Relaxed crystal structures

SrAu2SnS4 (I222), relaxed in r2SCAN+rVV10:
{"group": "I222", "cell": {"a": 6.514, "b": 7.61, "c": 8.038}, "sites": [["Sr", "2a", 0, 0, 0], ["Au", "4h", 0.5, 0.3048, 0], ["Sn", "2d", 0, 0.5, 0], ["S", "8k", 0.212, 0.3086, 0.83]]}

CuGaSnS4 (Imma), relaxed in r2SCAN+rVV10:
{"group": "Imma", "cell": {"a": 7.279, "b": 7.168, "c": 10.235}, "sites": [["Cu", "4e", 0, 0.25, 0.6153], ["Ga", "4a", 0, 0, 0], ["Sn", "4c", 0.25, 0.25, 0.25], ["S", "8h", 0, -0.0003, 0.2434], ["S", "8i", 0.2327, 0.25, 0.002]]}
